Relaxed point defects in Ag2CdSiTe2Se2 (C2)

Each is one defect in a periodic cell, named by the atoms that it adds and removes. Nearby atoms may have rearranged, and its site needn't be the most stable one. Unless it was free, the lattice is the bulk crystal's, which may come from another functional.

As in place of one Se atom (Ag12AsCd6Se11Si6Te12, charge +1), relaxed in r2SCAN+rVV10:
48
Lattice="-4.2161 9.0667 -5.4836 4.2161 9.0667 5.4836 5.1084 0 -10.8671" pbc="T T T"
As 1.258 10.605 -14.427
Ag 2.611 11.746 -12.669
Ag 2.468 6.027 -12.548
Te 0.498 7.832 -11.755
Cd 4.993 3.196 -10.972
Cd 5.067 9.156 -10.871
Cd 5.108 15.241 -10.805
Te 2.863 4.84 -10.084
Te 2.93 10.818 -9.999
Ag 1.043 8.883 -9.241
Se 5.671 7.424 -8.86
Se 5.694 13.49 -8.853
Se -1.089 10.458 -8.844
Si 3.85 6.202 -8.214
Si 3.856 12.309 -8.162
Si 3.749 0.207 -8.111
Se 2.046 13.536 -7.474
Se 2.059 7.364 -7.374
Ag -0.1 12.045 -7.029
Ag -0.268 6.08 -6.875
Ag 6.625 8.866 -6.928
Te 4.792 4.539 -6.465
Te 4.771 10.851 -6.294
Te -2.107 7.998 -6.079
Cd 2.564 3.061 -5.43
Cd 2.673 9.159 -5.44
Cd 2.599 15.226 -5.421
Te 0.46 4.762 -4.574
Te 0.546 10.866 -4.612
Te 7.124 7.74 -4.483
Ag 5.185 5.73 -4.014
Ag 5.193 12.008 -3.818
Ag -1.652 9.446 -3.696
Se 3.189 7.397 -3.441
Se 3.139 13.589 -3.309
Si 1.268 0.249 -2.662
Si 1.299 6.296 -2.744
Si 1.337 12.316 -2.685
Se -0.528 7.546 -2.143
Se 6.115 10.445 -1.958
Se -0.506 13.493 -1.976
Ag 4.071 8.813 -1.454
Te 2.107 4.783 -0.881
Te 2.153 10.755 -0.866
Te 4.66 7.733 1.019
Ag 2.71 11.975 1.511
Ag 2.673 5.848 1.584
Se 3.605 10.459 3.416

As in place of one Se atom (Ag12AsCd6Se11Si6Te12, atomic moments summing to 0.6 μB), relaxed in r2SCAN+rVV10:
48
Lattice="-4.2161 9.0667 -5.4836 4.2161 9.0667 5.4836 5.1084 0 -10.8671" pbc="T T T"
As 1.432 10.588 -14.353
Ag 2.428 5.996 -12.486
Ag 2.512 11.868 -12.477
Te 0.464 7.822 -11.787
Cd 5.101 3.141 -10.854
Cd 5.111 15.244 -10.852
Te 2.935 4.817 -10.051
Te 2.965 10.803 -9.967
Ag 1.019 8.901 -9.316
Se -1.107 10.468 -8.895
Se 5.674 13.508 -8.851
Se 5.661 7.451 -8.841
Si 3.831 0.265 -8.168
Si 3.829 6.25 -8.181
Si 3.847 12.323 -8.141
Se 2.008 13.5 -7.455
Se 2.015 7.424 -7.416
Ag -0.114 11.945 -6.997
Ag -0.208 5.989 -6.95
Ag 6.666 8.913 -6.94
Te 4.724 4.672 -6.372
Te 4.747 10.838 -6.298
Te -2.086 7.909 -6.233
Cd 2.53 3.091 -5.456
Cd 2.61 9.193 -5.448
Cd 2.555 15.243 -5.447
Te 0.415 4.76 -4.571
Te 0.461 10.813 -4.563
Te 7.163 7.773 -4.501
Ag 5.229 5.834 -3.932
Ag 5.234 12.004 -3.846
Ag -1.641 9.119 -3.749
Se 3.147 7.427 -3.454
Se 3.119 13.55 -3.389
Si 1.262 0.245 -2.707
Si 1.306 6.268 -2.739
Si 1.308 12.323 -2.716
Se -0.514 7.476 -2.05
Se 6.163 10.457 -1.981
Se -0.523 13.504 -2.002
Ag 4.101 8.852 -1.509
Te 2.149 4.768 -0.894
Te 2.174 10.79 -0.893
Cd 0.01 9.186 0
Te 4.611 7.761 0.97
Ag 2.664 11.952 1.536
Ag 2.642 5.867 1.573
Se 3.646 10.494 3.439

As in place of one Se atom (Ag32AsCd16Se31Si16Te32, charge -1), relaxed in r2SCAN+rVV10:
128
Lattice="16.0948 0 -5.3336 5.1084 12.0889 -10.8671 -5.1084 12.0889 10.8671" pbc="T T T"
Se 18.101 13.488 -12.827
Ag 16.019 11.957 -12.307
Te 14.043 13.826 -11.687
Cd 18.626 9.161 -10.777
Cd 11.883 12.208 -10.818
Cd 18.653 15.194 -10.83
Te 16.477 10.786 -9.878
Te 9.701 13.751 -9.909
Te 16.507 16.833 -9.91
Ag 7.596 11.837 -9.355
Ag 14.472 8.936 -9.22
Ag 14.497 15.016 -9.23
Se 12.413 10.493 -8.775
As 5.803 13.499 -8.759
Se 12.407 16.548 -8.787
Si 3.921 12.361 -8.17
Si 10.602 9.263 -8.096
Si 10.591 15.31 -8.122
Si 17.364 18.337 -8.063
Se 8.784 10.488 -7.468
Se 15.581 7.463 -7.383
Se 15.56 13.512 -7.379
Se 8.783 16.526 -7.423
Se 15.557 19.561 -7.381
Ag 6.577 15.072 -6.974
Ag 13.472 5.954 -6.91
Ag 6.641 9.04 -6.934
Ag 13.428 12.013 -6.896
Ag 13.446 18.048 -6.902
Te 4.641 10.803 -6.27
Te 4.676 16.923 -6.255
Te 11.489 7.773 -6.246
Te 11.456 13.84 -6.24
Te 11.481 19.884 -6.243
Cd 9.347 6.135 -5.387
Cd 9.274 12.211 -5.438
Cd 9.349 18.22 -5.403
Te 7.173 13.886 -4.552
Te 13.996 4.766 -4.493
Te 7.203 7.782 -4.546
Te 13.965 10.803 -4.482
Te 13.958 16.846 -4.479
Te 7.206 19.864 -4.527
Te 13.971 22.892 -4.448
Ag 5.225 12.03 -3.88
Ag 12.013 2.971 -3.784
Ag 5.207 5.978 -3.849
Ag 11.931 9.013 -3.821
Ag 11.949 15.028 -3.796
Ag 5.21 18.081 -3.783
Ag 11.982 21.074 -3.791
Se 3.099 7.479 -3.395
Se 9.836 10.524 -3.378
Se 3.096 13.525 -3.407
Se 3.076 19.564 -3.411
Se 9.884 22.589 -3.351
Se 9.875 4.452 -3.34
Se 9.859 16.546 -3.329
Si 8.057 3.227 -2.672
Si 1.302 6.236 -2.712
Si 8.049 9.271 -2.684
Si 1.288 12.3 -2.726
Si 8.051 15.304 -2.66
Si 8.072 21.364 -2.681
Si 14.81 6.258 -2.629
Se 6.216 4.419 -2.012
Se 12.986 7.487 -1.984
Se 6.232 10.494 -2.02
Se 13.016 13.516 -1.955
Se 6.238 16.523 -1.972
Se 13.001 19.539 -1.954
Se 6.258 22.581 -2.005
Ag 4.131 8.976 -1.507
Ag 10.892 12.015 -1.505
Ag 4.107 15.017 -1.513
Ag 10.902 18.026 -1.451
Ag 4.216 20.993 -1.54
Ag 4.104 2.904 -1.422
Ag 10.89 5.964 -1.448
Te 2.195 22.828 -0.967
Te 2.116 4.742 -0.856
Te 2.158 10.816 -0.86
Te 2.149 16.867 -0.858
Te 8.906 7.795 -0.812
Te 8.922 13.828 -0.797
Te 8.932 19.872 -0.821
Cd 6.758 6.133 0.014
Cd 0.021 9.158 -0.002
Cd 6.78 12.17 0.038
Cd 0.011 15.209 -0.009
Cd 0.011 21.296 -0.011
Cd 13.537 9.155 0.062
Cd 6.785 18.235 0.05
Cd 0.071 2.989 0.167
Te 4.62 7.767 0.913
Te 11.403 10.805 0.909
Te 4.64 13.818 0.91
Te 4.628 19.852 0.918
Te 11.403 16.838 0.967
Ag 2.61 5.919 1.582
Ag 9.413 8.995 1.64
Ag 2.638 11.997 1.594
Ag 2.607 18.046 1.602
Ag 9.408 15.01 1.656
Se 0.537 19.59 2.046
Se 0.544 7.485 2.056
Se 7.318 10.513 2.107
Se 0.55 13.528 2.051
Se 7.32 16.539 2.092
Si -1.265 12.294 2.708
Si -1.265 18.344 2.705
Si 5.51 9.265 2.754
Si 12.268 12.286 2.78
Si 5.513 15.306 2.77
Se 3.697 10.485 3.437
Se 3.696 16.533 3.431
Se 10.482 13.509 3.48
Ag 1.574 8.989 3.935
Ag 1.579 15.036 3.938
Ag 8.394 11.996 4.001
Te -0.405 10.814 4.577
Te 6.402 13.841 4.633
Te -0.403 16.864 4.573
Cd -2.541 15.21 5.431
Cd 4.257 12.198 5.465
Te 2.093 13.811 6.341
Ag 0.068 12.007 7.03
Se -2.008 13.538 7.485

One interstitial H atom (Ag12Cd6HSe12Si6Te12, charge +1), loosely relaxed in r2SCAN+rVV10:
49
Lattice="-4.2161 9.0667 -5.4836 4.2161 9.0667 5.4836 5.1084 0 -10.8671" pbc="T T T"
Se 1.223 10.67 -14.313
Ag 2.422 5.866 -12.501
Ag 2.562 11.936 -12.381
Te 0.499 7.78 -11.822
Cd 5.065 9.227 -10.861
Cd 5.019 15.204 -10.827
Te 2.88 4.8 -10.005
Te 2.895 10.775 -9.942
Ag 0.958 8.839 -9.33
Se 5.631 7.458 -8.881
Se -1.119 10.454 -8.926
Se 5.659 13.462 -8.896
Si 3.808 6.281 -8.163
Si 3.817 12.323 -8.157
Se 2.033 13.569 -7.463
Se 1.997 7.457 -7.407
Ag -0.105 12.046 -7.177
Ag 6.585 8.906 -6.968
Ag -0.167 5.977 -6.925
Te 4.711 4.704 -6.383
Te -2.179 7.799 -6.319
Te 4.708 10.84 -6.311
Cd 2.546 3.172 -5.41
Cd 2.555 9.238 -5.436
Cd 2.566 15.241 -5.393
Te 0.45 10.984 -4.663
Te 0.391 4.756 -4.544
Te 7.081 7.773 -4.521
Ag -1.005 8.781 -4.099
H -3.007 9.556 -4.044
Ag 5.14 5.824 -3.929
Ag 5.174 11.959 -3.858
Se 3.094 7.464 -3.45
Se 3.117 13.553 -3.355
Si 1.249 0.254 -2.72
Si 1.281 6.275 -2.727
Si 1.292 12.345 -2.695
Si 7.887 9.223 -2.636
Se -0.559 7.437 -1.99
Se -0.545 13.54 -2.036
Se 6.152 10.499 -1.944
Ag 4.076 8.877 -1.511
Te 2.166 4.783 -0.893
Te 2.127 10.779 -0.9
Cd -0.104 3.304 -0.208
Te 4.618 7.781 0.943
Ag 2.677 11.906 1.529
Ag 2.638 5.92 1.552
Se 3.609 10.462 3.464

One interstitial H atom (Ag12Cd6HSe12Si6Te12, charge -1), loosely relaxed in r2SCAN+rVV10:
49
Lattice="-4.2161 9.0667 -5.4836 4.2161 9.0667 5.4836 5.1084 0 -10.8671" pbc="T T T"
Se 1.626 10.547 -14.34
Ag 2.463 11.89 -12.274
Ag 2.2 5.972 -12.243
Te 0.447 8.008 -11.974
Cd 5.069 9.191 -10.914
Te 3.02 4.696 -9.956
Te 2.918 10.719 -9.86
Ag 0.931 8.674 -9.43
Si 3.644 0.749 -8.861
Se 5.648 7.464 -8.872
Se -1.088 10.436 -8.893
Se 5.703 13.489 -8.787
Si 3.844 6.252 -8.156
Si 3.867 12.296 -8.116
Se 2.025 7.438 -7.427
Se 2.05 13.471 -7.361
Ag -0.066 11.881 -6.998
Ag -0.059 5.848 -6.944
Ag 6.6 8.809 -6.862
Te -2.02 7.778 -6.354
Te 4.726 4.763 -6.289
Te 4.776 10.86 -6.227
Cd 2.586 3.089 -5.462
Cd 2.619 9.216 -5.461
Cd 2.716 15.407 -5.511
Te 0.431 4.701 -4.511
Te 7.199 7.622 -4.49
H 7.42 10.664 -4.539
Te 0.427 10.77 -4.529
Ag -1.494 8.826 -3.872
Ag 5.166 5.794 -3.769
Ag 5.074 12.07 -3.684
Se 3.115 7.464 -3.438
Se 3.013 13.618 -3.417
Si 1.275 0.232 -2.692
Si 1.302 6.266 -2.713
Si 1.279 12.322 -2.71
Se -0.567 7.351 -1.964
Se 6.151 10.461 -1.95
Se -0.569 13.46 -1.981
Ag 4.071 8.854 -1.458
Te 2.276 4.808 -0.892
Te 2.153 10.813 -0.86
Cd 0.172 3.176 0.02
Cd 0.082 15.187 0.018
Te 4.635 7.753 0.983
Ag 2.641 5.894 1.629
Ag 2.662 11.883 1.636
Se 3.665 10.443 3.548

One interstitial Li atom (Ag12Cd6LiSe12Si6Te12, charge +1), relaxed in r2SCAN+rVV10:
49
Lattice="-4.2161 9.0667 -5.4836 4.2161 9.0667 5.4836 5.1084 0 -10.8671" pbc="T T T"
Se 1.481 10.491 -14.356
Ag 2.545 5.767 -12.412
Ag 2.464 11.937 -12.437
Te 0.514 7.733 -11.841
Te 2.939 10.815 -9.987
Te 2.935 4.73 -9.932
Ag 0.962 8.934 -9.389
Se 5.672 7.455 -8.897
Se -1.178 10.523 -8.898
Se 5.656 13.514 -8.862
Si 3.881 0.228 -8.213
Si 3.835 6.306 -8.164
Si 3.841 12.317 -8.159
Se 2.011 7.498 -7.47
Se 2.002 13.508 -7.492
Ag -0.065 5.929 -7.007
Ag 6.65 8.882 -6.973
Ag -0.032 11.928 -6.979
Te -2.047 7.788 -6.354
Te 4.76 4.812 -6.336
Te 4.721 10.798 -6.334
Li 2.554 0.096 -5.433
Cd 2.553 3.344 -5.437
Cd 2.554 9.212 -5.435
Cd 2.556 15.124 -5.435
Te 0.349 4.814 -4.539
Te 7.156 7.786 -4.515
Te 0.386 10.796 -4.534
Ag 5.172 5.925 -3.868
Ag -1.55 8.884 -3.896
Ag 5.142 11.928 -3.888
Se 3.097 7.496 -3.401
Se 3.106 13.507 -3.378
Si 1.225 0.228 -2.656
Si 1.271 6.306 -2.707
Si 1.267 12.316 -2.71
Se -0.565 7.456 -1.975
Se 6.282 10.518 -1.972
Se -0.549 13.514 -2.01
Ag 4.138 8.929 -1.478
Te 2.172 4.728 -0.94
Te 2.169 10.817 -0.88
Cd -0.001 3.178 -0.003
Cd 0 9.231 -0.003
Cd 0.001 15.25 -0.004
Te 4.596 7.73 0.973
Ag 2.562 5.766 1.539
Ag 2.647 11.941 1.571
Se 3.623 10.488 3.486

One interstitial Li atom (Ag12Cd6LiSe12Si6Te12, charge -1), loosely relaxed in r2SCAN+rVV10:
49
Lattice="-4.2161 9.0667 -5.4836 4.2161 9.0667 5.4836 5.1084 0 -10.8671" pbc="T T T"
Se 1.264 10.23 -13.97
Ag 2.448 12.458 -12.863
Ag 2.429 5.946 -12.36
Te 0.204 7.391 -11.52
Cd 5.029 9.093 -10.881
Li 3.73 1.563 -10.349
Te 3.005 11.006 -10.281
Te 3.218 4.649 -10.062
Ag 1.224 9.09 -9.583
Se -1.112 10.389 -8.972
Se 5.568 7.44 -8.787
Se 5.726 13.481 -8.795
Si 3.831 12.312 -8.243
Si 3.728 6.209 -8.14
Si 3.742 17.965 -7.921
Se 1.888 7.464 -7.622
Se 1.962 13.467 -7.578
Ag 6.826 9.171 -7.178
Ag -0.183 11.909 -7.094
Ag -0.127 5.835 -7.043
Te 4.628 10.764 -6.406
Te 4.507 4.716 -6.258
Te -1.948 7.841 -6.32
Cd 2.299 9.333 -5.674
Cd 2.372 3.002 -5.47
Cd 2.169 14.952 -5.282
Te 0.304 4.732 -4.58
Te 7.18 7.752 -4.615
Te 0.26 10.927 -4.53
Ag 5.405 11.943 -3.97
Ag 5.086 6.038 -3.875
Ag -1.648 8.995 -3.839
Se 3.032 7.722 -3.682
Se 3.198 13.332 -3.414
Si 1.339 6.38 -2.916
Si 1.271 0.214 -2.661
Si 1.372 12.221 -2.607
Se -0.547 7.431 -2.082
Se 6.142 10.287 -2.014
Se -0.321 1.648 -1.857
Se -0.243 13.604 -1.88
Ag 4.151 8.659 -1.503
Te 2.546 5.155 -1.128
Te 2.188 10.601 -0.837
Cd 0.164 15.307 0.148
Cd 0.989 3.537 0.772
Te 4.419 7.735 1.091
Ag 2.602 11.758 1.6
Ag 2.471 5.745 1.746

One interstitial Li atom (Ag12Cd6LiSe12Si6Te12, atomic moments summing to 0.6 μB), loosely relaxed in r2SCAN+rVV10:
49
Lattice="-4.2161 9.0667 -5.4836 4.2161 9.0667 5.4836 5.1084 0 -10.8671" pbc="T T T"
Se 1.357 10.292 -14.303
Si -0.419 9.092 -13.488
Ag 2.37 12.106 -12.687
Ag 2.468 5.894 -12.458
Te 0.399 7.586 -11.656
Cd 5.067 9.196 -10.864
Te 2.947 10.932 -10.144
Te 3.002 4.754 -9.994
Cd 5.743 3.897 -9.871
Ag 1.127 9.002 -9.414
Se -1.148 10.387 -8.981
Se 5.701 13.487 -8.865
Se 5.588 7.435 -8.839
Si 3.84 12.332 -8.215
Si 3.726 6.29 -8.097
Se 1.99 13.462 -7.485
Se 1.923 7.507 -7.441
Ag 6.806 8.986 -7.135
Ag -0.072 11.8 -7.12
Ag -0.119 5.834 -7.045
Te -2.027 7.764 -6.378
Te 4.691 10.745 -6.417
Te 4.588 4.752 -6.268
Cd 2.462 9.291 -5.454
Cd 2.433 3.123 -5.397
Cd 2.405 15.099 -5.352
Li 7.836 10.644 -5.031
Te 0.316 4.781 -4.556
Te 7.138 7.779 -4.548
Te 0.314 10.87 -4.549
Ag 5.303 11.85 -3.977
Ag 5.179 5.917 -3.854
Ag -1.534 8.866 -3.913
Se 3.103 7.556 -3.538
Se 3.172 13.381 -3.432
Si 1.321 6.316 -2.794
Si 1.235 0.199 -2.692
Si 1.317 12.266 -2.677
Se -0.523 7.434 -2.004
Se 6.216 10.42 -1.972
Se -0.457 13.513 -1.961
Ag 4.18 8.801 -1.525
Te 2.374 4.859 -1.063
Te 2.186 10.695 -0.892
Cd 0.037 15.262 0.036
Te 4.536 7.744 0.976
Ag 2.639 11.836 1.538
Ag 2.591 5.816 1.601
Se 3.784 10.619 3.525

One interstitial Na atom (Ag12Cd6NaSe12Si6Te12, charge +1), loosely relaxed in r2SCAN+rVV10:
49
Lattice="-4.2161 9.0667 -5.4836 4.2161 9.0667 5.4836 5.1084 0 -10.8671" pbc="T T T"
Se 1.419 10.497 -14.321
Ag 2.386 6.078 -12.68
Ag 2.426 11.909 -12.394
Te 0.475 7.821 -11.757
Cd 5.086 9.192 -10.804
Te 3.101 4.987 -10.181
Te 2.941 10.816 -9.943
Ag 0.983 8.958 -9.317
Se -1.121 10.507 -8.911
Se 5.684 13.461 -8.894
Se 5.68 7.517 -8.768
Si 3.822 0.229 -8.126
Si 3.872 6.271 -8.141
Si 3.832 12.353 -8.145
Se 1.921 7.325 -7.541
Se 2.003 13.521 -7.445
Ag -0.206 5.794 -7.012
Ag -0.045 11.885 -6.996
Ag 6.735 8.93 -6.863
Te 4.701 4.761 -6.298
Te -2.013 7.795 -6.333
Te 4.664 10.76 -6.327
Cd 2.397 9.071 -5.674
Cd 2.52 3.19 -5.419
Cd 2.559 15.226 -5.419
Te 0.407 4.837 -4.523
Te 0.385 10.816 -4.512
Te 7.171 7.76 -4.447
Ag 6.012 11.831 -4.161
Ag -1.584 8.93 -3.887
Ag 5.154 5.916 -3.84
Se 3.114 13.429 -3.455
Se 3.118 7.577 -3.424
Na 3.556 10.623 -3.449
Si 1.304 0.246 -2.667
Si 1.311 6.343 -2.702
Si 1.21 12.405 -2.683
Se -0.507 7.52 -1.991
Se 6.178 10.478 -1.953
Se -0.623 13.542 -1.983
Ag 4.033 8.819 -1.265
Te 2.26 4.802 -0.931
Te 2.09 10.884 -0.793
Cd 0.102 3.205 0.006
Cd 0.024 15.272 0.019
Te 4.628 7.7 1.083
Ag 2.545 5.859 1.561
Ag 2.774 11.961 1.642
Se 3.701 10.494 3.536

One interstitial Na atom (Ag12Cd6NaSe12Si6Te12, charge -1), loosely relaxed in r2SCAN+rVV10:
49
Lattice="-4.2161 9.0667 -5.4836 4.2161 9.0667 5.4836 5.1084 0 -10.8671" pbc="T T T"
Se 1.376 10.307 -14.057
Si -0.391 9.011 -13.46
Ag 2.357 12.204 -12.45
Ag 2.566 5.87 -12.439
Te 0.378 7.448 -11.654
Cd 5.018 9.125 -10.922
Na 3.624 1.816 -10.49
Te 2.956 10.879 -10.094
Te 2.944 4.799 -9.93
Cd 5.826 3.985 -9.543
Ag 1.055 8.963 -9.491
Se -1.147 10.406 -9.024
Se 5.519 7.451 -8.843
Se 5.711 13.473 -8.826
Si 3.85 12.301 -8.196
Si 3.667 6.327 -8.064
Se 1.95 13.384 -7.509
Se 1.887 7.59 -7.439
Ag -0.151 5.942 -7.05
Ag 6.786 8.908 -7.119
Ag -0.303 11.943 -7.142
Te -2.04 7.845 -6.382
Te 4.714 10.752 -6.384
Te 4.477 4.82 -6.188
Cd 2.354 3.095 -5.457
Cd 2.431 9.367 -5.466
Cd 2.416 14.946 -5.38
Te 0.259 4.777 -4.623
Te 7.187 7.726 -4.558
Te 0.31 10.967 -4.593
Ag -1.573 9.038 -3.942
Ag 5.222 11.894 -3.919
Ag 5.183 5.979 -3.782
Se 3.072 7.595 -3.614
Se 3.157 13.391 -3.357
Si 1.312 6.314 -2.879
Si 1.247 0.158 -2.8
Si 1.308 12.253 -2.635
Se -0.548 7.466 -2.137
Se 6.223 10.368 -2.009
Se -0.421 13.533 -1.93
Ag 4.195 8.763 -1.597
Te 2.197 4.924 -1.053
Te 2.155 10.594 -0.93
Cd 0.108 15.237 0.049
Te 4.604 7.675 0.876
Ag 2.598 11.841 1.423
Ag 2.63 5.932 1.646
Se 3.746 10.516 3.334

One interstitial Co atom (Ag12Cd6CoSe12Si6Te12, charge +3, atomic moments summing to 2 μB), loosely relaxed in r2SCAN+rVV10:
49
Lattice="-4.2161 9.0667 -5.4836 4.2161 9.0667 5.4836 5.1084 0 -10.8671" pbc="T T T"
Se 1.414 10.461 -14.26
Ag 2.439 12.076 -12.516
Ag 2.274 5.991 -12.296
Te 0.322 7.826 -11.539
Te 3.121 10.858 -10.137
Te 3.018 4.775 -9.967
Co -1.185 8.008 -9.243
Ag 1.239 9.193 -9.201
Se -1.215 10.53 -8.969
Se 5.76 7.446 -8.828
Se 5.657 13.62 -8.805
Si 3.907 6.281 -8.158
Si 3.879 12.315 -8.212
Si 3.778 0.231 -8.082
Se 1.931 13.417 -7.673
Se 2.101 7.515 -7.428
Ag -0.132 6.176 -7.231
Ag -0.04 11.786 -6.995
Ag 6.668 8.935 -6.92
Te -2.053 7.975 -6.376
Te 4.712 10.828 -6.347
Te 4.734 4.831 -6.246
Cd 2.501 3.247 -5.589
Cd 2.552 14.83 -5.594
Cd 2.568 9.268 -5.394
Te 0.375 4.884 -4.738
Te 7.259 7.79 -4.486
Te 0.376 10.785 -4.508
Ag 5.15 6.14 -3.856
Ag 5.296 11.953 -3.941
Ag -1.597 8.961 -3.746
Se 3.033 7.526 -3.368
Se 3.155 13.466 -3.396
Si 1.242 6.22 -2.756
Si 1.121 0.363 -2.686
Si 1.303 12.284 -2.7
Se -0.596 7.358 -2
Se 6.146 10.486 -1.977
Se -0.487 13.535 -2.028
Ag 4.092 8.907 -1.456
Te 2.219 4.685 -0.971
Te 2.185 10.818 -0.814
Cd 0.056 3.163 0.041
Cd 0.096 9.067 -0.047
Cd 0.075 15.251 -0.046
Te 4.683 7.742 0.983
Ag 2.642 5.797 1.497
Ag 2.664 12.156 1.539
Se 3.538 10.618 3.459

One interstitial Co atom (Ag12Cd6CoSe12Si6Te12, charge +1, atomic moments summing to 1.9 μB), loosely relaxed in r2SCAN+rVV10:
49
Lattice="-4.2161 9.0667 -5.4836 4.2161 9.0667 5.4836 5.1084 0 -10.8671" pbc="T T T"
Se 1.433 10.487 -14.341
Ag 2.485 12.011 -12.516
Ag 2.287 5.936 -12.272
Te 0.363 7.884 -11.656
Te 3.069 10.843 -10.08
Te 3.002 4.686 -9.972
Co -1.591 8.662 -9.995
Ag 1.049 9.2 -9.213
Se 5.715 7.437 -8.887
Se -1.146 10.785 -8.841
Se 5.71 13.589 -8.816
Si 3.815 0.262 -8.156
Si 3.864 6.281 -8.201
Si 3.913 12.314 -8.204
Se 2.055 13.519 -7.608
Se 2.028 7.471 -7.51
Ag -0.128 5.971 -7.106
Ag 6.664 8.865 -6.941
Ag 0.157 11.931 -6.836
Te -2 7.881 -6.369
Te 4.746 4.807 -6.346
Te 4.73 10.796 -6.347
Cd 2.52 3.314 -5.549
Cd 2.542 9.21 -5.49
Cd 2.468 14.994 -5.472
Te 0.347 4.84 -4.627
Te 7.207 7.777 -4.483
Te 0.373 10.73 -4.452
Ag 5.141 5.994 -3.912
Ag 5.256 11.858 -3.872
Ag -1.625 8.851 -3.798
Se 3.044 7.497 -3.447
Se 3.156 13.426 -3.428
Si 1.316 0.29 -2.722
Si 1.246 6.269 -2.746
Si 1.315 12.282 -2.689
Se -0.593 7.382 -1.952
Se -0.474 13.533 -1.996
Se 6.186 10.444 -1.9
Ag 4.085 8.816 -1.473
Te 2.202 4.679 -1.001
Te 2.205 10.796 -0.85
Cd 0.032 3.106 -0.093
Cd 0.07 9.158 -0.042
Cd 0.078 15.288 -0.009
Te 4.511 7.589 0.925
Ag 2.447 5.581 1.547
Ag 2.667 12.013 1.559
Se 3.633 10.442 3.385

One interstitial Co atom (Ag12Cd6CoSe12Si6Te12, charge -1), loosely relaxed in r2SCAN+rVV10:
49
Lattice="-4.2161 9.0667 -5.4836 4.2161 9.0667 5.4836 5.1084 0 -10.8671" pbc="T T T"
Se 1.48 10.604 -14.448
Ag 2.392 5.82 -12.481
Ag 2.534 11.671 -12.29
Te 0.8 8.051 -11.897
Cd 4.995 9.165 -10.786
Cd 5.065 15.16 -10.836
Te 3 4.783 -9.998
Te 2.808 10.674 -9.775
Ag 0.01 8.087 -9.167
Se 5.799 7.438 -8.854
Se -1.018 10.567 -8.881
Se 5.718 13.389 -8.9
Si 3.904 0.312 -8.242
Si 3.957 6.267 -8.161
Si 3.877 12.268 -8.135
Se 2.213 7.613 -7.606
Se 2.178 13.605 -7.381
Ag -0.017 12.154 -7.068
Ag 0.013 6.303 -6.925
Ag 6.643 8.965 -6.92
Te 4.832 4.713 -6.355
Te 4.785 10.909 -6.177
Te -2.146 7.851 -6.049
Cd 2.634 9.195 -5.458
Cd 2.828 15.458 -5.52
Cd 2.661 3.157 -5.418
Te 0.475 4.797 -4.655
Te 0.479 10.868 -4.646
Te 7.149 7.79 -4.477
Ag 5.244 5.787 -3.869
Ag 5.024 12.283 -3.754
Ag -1.403 9.144 -3.64
Se 3.136 7.395 -3.506
Se 2.869 13.766 -3.226
Co 1.871 16.155 -2.954
Si 1.416 0.128 -2.817
Si 1.303 6.252 -2.745
Si 1.215 12.297 -2.674
Se 6.305 10.604 -2.058
Se -0.53 7.388 -1.975
Se -0.665 13.419 -1.994
Ag 4.152 9.131 -1.865
Te 2.114 4.763 -0.875
Te 2.069 10.716 -0.889
Cd -0.054 3.086 -0.209
Te 4.638 7.811 0.572
Ag 2.825 11.918 1.466
Ag 2.883 5.949 1.553
Se 3.721 10.358 3.328

One interstitial Co atom (Ag12Cd6CoSe12Si6Te12, charge -3), loosely relaxed in r2SCAN+rVV10:
49
Lattice="-4.2161 9.0667 -5.4836 4.2161 9.0667 5.4836 5.1084 0 -10.8671" pbc="T T T"
Se 1.517 10.238 -14.203
Si -0.363 9.136 -13.496
Ag 2.268 5.878 -12.465
Ag 1.955 11.961 -12.322
Te 0.478 7.751 -11.554
Cd 4.966 14.972 -10.856
Te 3.829 4.911 -10.429
Te 2.886 10.763 -9.969
Ag 0.775 9.112 -9.016
Co 1.99 5.348 -8.919
Se 5.656 13.315 -8.828
Se 5.528 7.544 -8.747
Si 3.788 12.205 -8.094
Si 3.518 6.529 -7.947
Ag 0.181 6.554 -7.47
Se 1.971 13.34 -7.292
Ag -0.154 11.563 -7.197
Se 2.132 8.134 -6.982
Ag 6.471 8.83 -6.728
Cd 2.017 4.038 -6.614
Te -2.182 7.524 -6.438
Te 4.588 5.023 -6.104
Te 4.6 10.795 -6.14
Cd 2.769 14.88 -5.166
Cd 2.447 9.534 -4.686
Te 0.174 5.035 -4.623
Te 0.11 10.995 -4.506
Te 7.19 7.635 -4.364
Ag 6.395 11.894 -4.426
Ag -1.463 8.74 -4.101
Se 2.747 1.395 -3.673
Ag 5.149 5.885 -3.566
Se 4.161 13.476 -3.403
Se 3.069 7.48 -3.099
Si 1.025 12.851 -2.83
Si 1.209 6.21 -2.634
Se 6.27 10.475 -2.139
Se -0.556 7.526 -1.995
Se -1.072 13.51 -1.963
Ag 4.127 9.18 -1.245
Te 2.126 4.519 -0.984
Te 1.983 10.979 -1.048
Cd -0.031 2.495 -0.11
Cd 0.063 9.237 0.057
Te 4.666 7.436 0.815
Ag 2.381 5.847 1.423
Ag 2.919 11.85 1.385
Si 5.447 9.022 2.63
Se 3.537 10.134 3.247
